Relaxed structures: amorphous Al oxynitride with 39% N

A learned potential made each cell by melting and quenching, and DFT then relaxed it at 0 K.

A cell of the glass, with its volume free (Al43N21O33), relaxed in r2SCAN+rVV10:
97
Lattice="10.2895 0 0 0 10.2895 0 0 0 10.2895" pbc="T T T"
Al 6.477 2.645 0.016
O 2.687 5.751 0.191
O 9.155 7.684 0.152
N 4.923 1.527 0.352
Al 1.68 1.918 0.512
Al 6.119 10.286 0.512
N 7.581 1.193 0.608
N 0.023 2.526 0.587
Al 6.361 5.829 0.638
Al 9.181 6 0.766
O 4.99 6.947 0.875
O 6.237 4.098 0.96
O 2.752 3.268 1.206
Al 9.88 8.797 1.41
N 1.308 7.992 1.483
Al 2.625 9.235 1.5
Al 2.193 4.907 1.641
N 2.294 0.71 1.714
Al 3.767 1.894 1.829
N 0.322 5.204 1.782
N 7.679 6.1 1.822
O 5.972 9.398 2.114
Al 10.176 3.466 2.217
Al 8.123 1.428 2.401
Al 5.068 7.84 2.393
N 9.544 0.196 2.607
O 8.492 3.156 2.639
Al 7.374 4.547 2.82
Al 0.794 6.758 2.8
O 3.608 8.681 2.946
Al 0.967 0.786 3.009
O 2.377 5.79 3.232
N 9.618 7.768 3.15
O 0.945 2.57 3.4
O 6.68 1.328 3.495
Al 7.877 7.114 3.521
O 3.887 2.14 3.573
O 5.87 7.009 3.644
O 5.839 4.08 3.728
Al 6.324 9.895 3.857
Al 9.292 9.314 4.052
Al 5.489 2.465 4.265
N 7.86 5.512 4.397
N 1.887 0.222 4.516
N 7.594 8.854 4.557
Al 3.34 9.405 4.592
Al 2.272 2.221 4.651
Al 5.953 5.583 4.783
Al 2.615 5.545 5.014
O 4.944 10.155 4.968
O 2.628 3.813 5.416
O 4.319 5.938 5.45
O 9.638 9.986 5.672
Al 8.182 4.587 5.848
O 5.263 2.328 6.013
O 8.384 2.904 5.979
N 1.358 6.349 6.043
O 3.334 8.36 6.013
Al 0.959 0.208 6.174
Al 8.007 9.385 6.335
O 1.586 1.855 6.391
O 6.421 4.915 6.521
Al 5.397 0.578 6.602
Al 4.562 7.221 6.669
O 6.11 7.933 6.993
N 7.099 0.448 7.098
Al 2.23 3.289 7.12
Al 1.963 7.716 7.149
Al 5.471 3.618 7.259
O 8.928 5.335 7.274
Al 7.936 2.018 7.398
Al 0.377 5.752 7.479
N 1.293 9.435 7.619
O 8.582 8.463 7.824
O 4.158 0.534 7.888
N 3.848 3.575 8.154
N 3.735 6.774 8.242
N 1.237 4.285 8.298
O 9.344 2.046 8.533
N 6.793 3.188 8.519
Al 7.67 4.884 8.489
Al 7.033 7.941 8.48
N 0.845 7.088 8.682
Al 2.637 10.065 8.656
Al 2.957 5.143 8.812
Al 10.063 8.589 8.824
Al 4.011 1.942 9.048
O 6.791 6.272 9.208
O 2.307 1.447 9.259
Al 10.156 3.513 9.278
Al 4.521 7.805 9.612
O 6.03 8.89 9.636
O 8.941 4.74 9.768
N 3.125 8.883 10.03
Al 9.254 1.168 10.099
Al 1.892 7.349 10.139
O 10.07 9.911 10.104

A cell of the glass, with its volume free (Al43N21O33), relaxed in r2SCAN+rVV10:
97
Lattice="10.2982 0 0 0 10.2982 0 0 0 10.2982" pbc="T T T"
Al 1.939 6.452 0.018
O 7.238 9.209 0.023
Al 5.638 10.185 0.102
O 6.294 4.156 0.224
O 6.209 1.54 0.509
O 3.651 3.507 0.727
Al 7.929 4.698 0.698
O 1.286 4.946 0.747
Al 2.994 8.903 0.812
Al 8.813 9.045 0.86
O 1.725 10.275 1.034
O 0.734 2.745 1.332
Al 6.06 7.55 1.302
Al 5.021 4.482 1.394
N 4.743 9.201 1.361
O 7.58 6.264 1.554
N 2.186 7.407 1.648
O 8.656 0.278 1.708
Al 7.458 1.655 1.749
O 4.876 6.22 1.757
Al 2.242 3.606 1.875
N 8.295 3.339 1.997
O 9.487 8.107 2.302
Al 1.369 0.614 2.656
Al 9.962 2.944 2.748
Al 3.443 6.52 2.761
Al 0.877 7.894 2.842
O 2.451 1.982 2.942
N 6.876 8.482 2.894
Al 5.488 9.771 2.949
O 5.601 3.83 2.995
N 6.623 0.938 3.216
N 2.934 4.749 3.26
Al 8.025 7.085 3.278
O 10.201 1.31 3.415
Al 8.064 9.95 3.365
Al 7.34 3.934 3.462
O 1.59 9.368 3.627
O 7.938 5.475 4.131
O 4.208 10.198 4.063
Al 4.292 3.856 4.211
O 0.654 6.738 4.2
N 0.497 3.686 4.259
Al 1.495 5.177 4.445
N 3.65 7.31 4.369
Al 1.851 2.416 4.578
Al 3.091 8.958 4.645
Al 7.046 1.437 4.913
N 7.979 2.99 4.922
O 8.559 7.772 5.007
N 8.472 0.268 5.137
O 3.588 2.511 5.151
Al 9.629 1.823 5.284
O 4.935 4.845 5.496
Al 4.1 0.843 5.572
Al 8.443 4.599 5.692
Al 10.042 7.104 5.709
N 1.106 1.361 5.837
Al 3.87 6.277 5.8
O 5.77 1.078 6.081
O 2.239 5.502 6.121
Al 8.565 9.132 6.196
N 3.145 9.687 6.36
N 9.801 5.5 6.635
Al 1.329 10.03 6.669
N 0.041 8.641 6.805
O 9.589 2.495 7.086
O 7.28 4.875 7.109
Al 5.507 4.736 7.195
O 4.716 6.459 7.352
Al 1.13 5.214 7.528
O 7.279 9.318 7.462
Al 1.041 2.108 7.605
Al 6.306 0.523 7.66
Al 8.617 5.518 8.16
N 4.774 3.504 8.283
Al 3.319 9.816 8.285
N 1.708 0.519 8.365
O 7.178 1.903 8.416
N 1.572 3.671 8.516
Al 8.762 2.57 8.611
Al 10.152 7.928 8.554
N 4.957 0.17 8.764
O 0.954 6.523 8.782
N 8.541 7.164 8.774
Al 7.117 8.161 8.866
Al 4.247 7.061 8.959
Al 3.312 3.947 9.229
Al 5.892 2.703 9.447
N 2.998 8.332 9.36
N 8.958 4.235 9.485
O 9.983 1.777 9.598
O 3.394 5.68 9.609
O 5.812 7.287 9.712
Al 0.734 0.364 9.871
O 10.066 9.153 9.889
Al 0.391 3.665 10.09

A cell of the glass, with its volume free (Al43N21O33), relaxed in r2SCAN+rVV10:
97
Lattice="10.2931 0 0 0 10.2931 0 0 0 10.2931" pbc="T T T"
N 1.633 0.455 0.126
Al 8.904 9.67 0.328
Al 9.555 5.726 0.369
Al 2.511 6.332 0.434
Al 5.916 8.466 0.423
Al 2.324 2.129 0.614
Al 4.932 2.941 0.681
O 7.097 9.853 0.66
N 8.913 4.062 0.848
N 5.662 4.637 0.912
O 2.343 8.005 1.038
O 6.5 2.344 1.613
O 3.76 1.933 1.671
O 9.205 6.72 1.826
Al 0.978 0.336 1.913
O 0.937 2.209 1.909
Al 7.273 4.007 1.889
O 6.099 7.598 1.944
O 9.723 9.718 1.929
Al 6.703 0.688 2.024
N 3.269 5.897 2.026
Al 10.039 3.502 2.298
Al 5.029 5.47 2.536
O 0.825 4.868 2.644
O 5.317 10.144 2.639
Al 7.629 6.86 2.745
Al 2.885 7.655 2.782
N 2.329 9.942 2.9
Al 3.792 0.713 3.001
N 6.769 5.331 3.239
Al 0.09 6.4 3.23
Al 2.57 4.828 3.299
O 7.832 0.693 3.355
N 8.716 3.459 3.508
O 7.663 8.399 3.637
Al 5.778 8.632 3.551
Al 8.941 9.62 3.567
O 4.226 4.155 3.67
N 4.282 7.698 3.925
N 1.419 7.383 4.024
Al 8.028 2.086 4.38
O 9.04 6.292 4.37
Al 1.553 9.243 4.41
O 4.079 1.498 4.546
Al 7.729 4.609 4.637
N 10.208 9.862 4.774
O 1.936 4.861 4.938
Al 4.827 3.098 4.995
N 6.656 2.949 5.34
O 5.762 9.261 5.272
Al 4.084 8.445 5.577
O 2.771 9.706 5.697
Al 1.666 6.458 5.755
O 8.8 1.582 5.915
O 1.467 1.948 5.921
Al 0.081 0.826 6.028
Al 8.852 6.874 6.023
Al 3.158 1.202 6.11
Al 2.069 3.644 6.214
O 7.943 5.302 6.332
N 3.804 3.143 6.519
O 3.178 7.073 6.466
Al 7.343 1.981 6.815
Al 6.483 9.127 6.82
N 0.207 7.194 6.861
O 7.764 7.926 6.98
N 1.319 4.676 7.44
O 4.802 8.727 7.518
O 0.354 0.112 7.657
N 6.643 0.414 7.734
O 3.634 1.019 7.853
Al 7.397 4.614 7.883
Al 3.554 7.554 8.092
Al 0.433 8.647 8.063
Al 0.25 5.879 8.169
Al 4.294 2.89 8.269
N 7.897 2.927 8.333
O 5.681 4.591 8.322
Al 4.914 0.103 8.541
O 2.154 8.496 8.672
O 8.748 5.746 8.805
Al 8.032 7.495 8.759
Al 1.737 4.118 9.103
Al 0.374 0.984 9.192
Al 7.233 1.356 9.231
O 0.574 2.76 9.324
O 3.776 6.414 9.425
N 9.445 8.432 9.405
O 5.466 1.857 9.516
N 6.454 7.237 9.52
Al 9.121 2.934 9.729
Al 5.443 5.693 9.711
N 3.237 3.32 9.788
N 0.959 5.67 9.937
N 8.951 1.088 9.951
O 4.479 9.439 10.052
Al 2.667 9.286 10.211

A cell of the glass, with its volume free (Al43N21O33), relaxed in r2SCAN+rVV10:
97
Lattice="10.213 0 0 0 10.213 0 0 0 10.213" pbc="T T T"
Al 2.504 5.67 0.035
N 9.596 8.601 0.053
Al 7.744 8.694 0.168
N 2.044 9.82 0.325
N 6.765 7.204 0.371
Al 3 2.886 0.484
Al 3.749 0.424 0.569
N 3.049 7.251 0.628
O 9.731 1.285 1.072
Al 9.754 5.517 1.067
O 3.221 4.479 1.206
Al 0.673 2.577 1.401
O 6.592 2.566 1.615
Al 1.394 8.3 1.561
O 7.452 9.799 1.628
O 0.068 4.073 1.86
N 2.385 1.909 2.023
O 4.688 0.585 2.123
Al 6.802 6.631 2.055
O 0.536 6.774 2.111
Al 4.055 7.614 2.173
Al 8.985 0.226 2.263
O 5.85 5.158 2.409
O 8.412 5.953 2.368
Al 4.104 4.82 2.723
Al 6.015 9.776 2.732
N 2.808 8.761 2.821
N 0.328 9.601 2.763
Al 1.976 0.185 2.92
Al 6.418 3.529 3.009
N 5.82 7.915 3.028
Al 3.846 1.824 3.227
O 3.419 6.271 3.402
Al 9.656 6.599 3.514
N 4.671 3.38 3.806
O 8.507 0.468 3.954
Al 2.453 7.607 4.133
O 8.569 7.956 4.198
O 7.661 3.279 4.327
Al 9.838 9.235 4.432
O 5.662 0.061 4.456
N 2.89 0.848 4.498
Al 6.8 7.735 4.642
O 0.76 7.587 4.668
Al 8.622 1.808 5.034
N 9.787 5.331 4.961
O 0.129 2.294 5.117
Al 8.089 4.722 5.283
O 7.047 6.091 5.338
Al 4.047 9.941 5.387
Al 0.57 3.944 5.539
O 3.422 8.258 5.48
Al 4.205 3.882 5.571
Al 1.887 1.817 5.651
N 2.387 3.664 5.71
O 0.253 9.838 5.927
Al 6.473 0.034 6.061
Al 0.232 6.676 6.121
O 4.311 5.514 6.414
N 6.662 8.463 6.358
N 7.692 1.305 6.535
O 1.86 6.321 6.739
Al 3.507 7.048 6.727
N 4.861 0.202 7.029
O 8 4.11 6.983
Al 7.416 6.951 6.985
N 5.048 3.15 7.109
Al 6.844 2.767 7.307
Al 2.155 4.66 7.322
N 2.178 1.337 7.431
N 0.458 3.933 7.522
N 9.246 6.739 7.546
Al 0.973 10.048 7.475
Al 4.049 1.642 7.882
O 6.388 6.014 8.04
Al 4.967 4.825 8.067
Al 9.244 4.891 8.148
O 4.122 7.797 8.135
Al 5.451 9.08 8.243
Al 8.156 0.752 8.309
O 1.451 8.488 8.265
Al 0.838 2.317 8.375
N 9.972 0.804 8.558
O 3.208 4.905 8.734
O 7.178 9.554 8.872
O 7.175 2.131 8.961
Al 0.077 7.5 8.981
Al 3.033 8.501 9.479
O 5.752 4.344 9.681
Al 6.914 5.684 9.703
N 4.262 1.96 9.783
O 8.585 5.036 9.805
O 0.759 5.985 9.798
O 4.59 9.449 9.801
O 1.396 2.866 9.96
Al 0.277 0.01 10.169
Al 6.002 2.653 10.205

A cell of the glass, with its volume free (Al44N22O33), relaxed in r2SCAN+rVV10:
99
Lattice="10.2528 0 0 0 10.2528 0 0 0 10.2528" pbc="T T T"
Al 0.313 5.551 0.056
Al 5.188 3.596 0.248
Al 1.737 10.098 0.231
Al 7.297 2.037 0.39
Al 3.135 5.935 0.546
O 7.01 3.816 0.586
O 7.495 9.091 0.555
Al 9.175 9.745 0.553
O 1.236 1.638 1.01
O 4.882 5.295 1.014
Al 6.243 6.427 1.239
Al 2.121 3.168 1.346
Al 8.595 4.573 1.491
N 4.758 0.008 1.594
Al 9.755 1.686 1.587
N 2.15 9.039 1.635
N 3.947 3.009 1.677
O 10.178 5.636 1.754
Al 6.486 9.824 1.929
O 6.989 1.295 2.004
O 5.388 7.682 2.077
O 7.646 5.958 2.208
Al 3.842 8.783 2.164
N 9.745 10.191 2.322
N 2.759 5.911 2.351
N 8.831 3.013 2.454
Al 4.235 1.436 2.707
Al 4.293 4.662 2.681
O 1.366 3.586 2.959
Al 1.324 9.952 2.959
Al 1.051 5.423 3.148
Al 6.983 2.564 3.339
O 5.962 4.06 3.262
O 7.003 9.034 3.421
N 2.692 0.992 3.649
Al 8.737 9.358 3.63
Al 8.442 6.329 3.795
Al 3.153 6.846 3.939
O 9.45 7.767 3.899
O 5.475 1.637 4.037
Al 5.752 7.759 3.987
Al 9.471 3.326 4.132
N 3.995 8.521 4.067
O 9.649 5.081 4.173
O 4.569 5.811 4.187
Al 1.973 2.54 4.324
N 1.654 6.313 4.793
N 1.192 9.405 4.812
O 7.839 3.19 4.884
Al 5.941 4.906 4.852
N 6.965 6.561 4.935
O 8.655 0.203 4.982
Al 3.037 9.886 5.008
N 0.348 2.223 5.159
O 2.909 3.648 5.264
Al 0.526 7.698 5.278
Al 0.105 0.409 5.537
Al 5.166 1.784 5.78
Al 2.15 5.045 6.033
N 5.678 3.594 6.235
N 3.802 0.592 6.495
O 6.336 0.569 6.541
Al 8.074 0.595 6.628
Al 7.776 7.024 6.606
Al 7.528 3.554 6.67
N 9.621 7.369 6.655
Al 0.05 2.833 6.892
O 4.659 8.008 6.928
N 0.804 4.502 7.234
O 3.436 5.562 7.188
Al 5.2 9.602 7.232
O 9.715 10.169 7.181
O 1.898 8.136 7.349
N 8.587 2.233 7.387
N 7.973 5.256 7.435
Al 4.57 4.23 7.545
Al 9.804 5.789 7.583
O 7.283 8.422 7.614
Al 3.355 7.287 7.838
Al 2.818 1.338 7.89
Al 0.321 8.311 8.105
N 1.101 1.958 8.155
O 3.453 3.02 8.214
Al 1.806 3.664 8.602
Al 9.876 0.984 8.701
O 5.605 4.457 8.93
O 0.14 6.721 9.049
O 5.478 9.552 9.034
Al 7.345 5.032 9.184
Al 6.776 8.363 9.275
O 3.075 0.476 9.445
N 0.236 9.547 9.544
O 3.468 7.08 9.577
O 5.672 1.91 9.894
O 6.85 6.68 9.859
O 9.015 4.727 9.979
Al 4.702 0.452 10.096
N 8.863 1.29 10.228
N 1.889 4.51 10.244

A cell of the glass, with its volume free (Al43N21O33), relaxed in r2SCAN+rVV10:
97
Lattice="10.2297 0 0 0 10.2297 0 0 0 10.2297" pbc="T T T"
Al 0.512 0.161 0.053
Al 5.52 6.07 0.14
O 9.614 1.674 0.289
O 2.911 3.699 0.357
O 2.094 6.455 0.395
O 2.308 0.186 0.525
Al 4.612 3.199 0.451
Al 0.374 5.901 0.61
Al 7.336 3.61 0.747
Al 8.46 7.826 0.691
N 5.787 4.462 0.837
Al 7.892 0.422 0.933
O 9.915 9.176 1.039
O 6.671 1.833 1.14
O 4.614 7.22 1.308
Al 10.196 3.216 1.477
Al 5.459 8.786 1.486
N 7.246 8.938 1.741
N 9.498 6.644 1.892
Al 2.965 6.934 1.899
O 4.104 2.49 2.062
Al 2.53 3.301 2.13
O 1.121 2.121 2.227
N 8.608 3.753 2.195
O 1.22 4.623 2.18
Al 2.715 9.992 2.226
Al 5.476 1.531 2.501
Al 0.111 8.176 2.511
N 4.581 10.04 2.529
O 8.438 0.774 2.686
N 1.979 8.305 2.709
Al 8.911 5.452 3.22
O 3.237 5.908 3.306
Al 8.193 2.376 3.361
Al 7.9 9.418 3.395
O 2.006 0.387 3.749
O 6.478 2.211 3.843
Al 1.66 5.091 3.912
Al 1.016 1.821 4.043
O 2.38 3.336 4.05
O 7.442 5.827 4.042
N 9.418 8.643 3.993
Al 4.733 9.819 4.348
O 9.539 2.289 4.539
O 10.223 5.248 4.491
Al 1.97 9.01 4.537
O 6.512 9.574 4.636
O 4.377 1.28 4.868
Al 3.702 6.657 4.929
N 3.673 8.557 5.189
Al 3.109 2.414 5.467
Al 5.831 2.375 5.523
Al 6.729 5.401 5.511
O 2.155 5.917 5.469
Al 9.612 8.406 5.717
O 7.076 3.611 5.929
N 1.426 1.868 5.966
N 4.979 5.896 5.962
O 1.023 9.159 6.007
Al 10.002 2.59 6.219
Al 6.719 9.674 6.404
Al 0.746 5.545 6.546
N 4.342 3.132 6.636
O 8.453 9.44 6.629
O 6.178 1.112 6.817
O 9.773 4.187 6.948
O 10.193 7.132 6.878
Al 3.836 8.88 7.118
Al 3.95 4.855 7.218
N 7.438 5.89 7.222
Al 7.951 4.105 7.386
N 5.701 8.566 7.442
Al 5.781 6.695 7.519
Al 1.621 0.932 7.56
O 9.037 1.875 7.563
Al 4.709 1.691 7.729
Al 1.023 8.379 7.708
N 3.4 0.386 7.756
N 2.132 5.045 7.914
Al 8.921 0.137 8.089
N 2.678 7.995 8.162
N 0.453 9.97 8.479
O 1.184 2.312 8.678
N 4.625 5.852 8.736
Al 8.152 6.02 8.931
Al 2.879 6.452 8.966
Al 9.612 2.835 9.075
Al 1.861 3.824 9.211
N 8.106 3.983 9.233
Al 6.448 8.844 9.151
N 7.809 9.995 9.423
O 4.579 1.87 9.489
Al 3.698 0.23 9.599
O 9.627 6.764 9.565
N 6.976 7.14 9.84
O 5.012 9.402 10.083
O 0.332 4.149 10.155
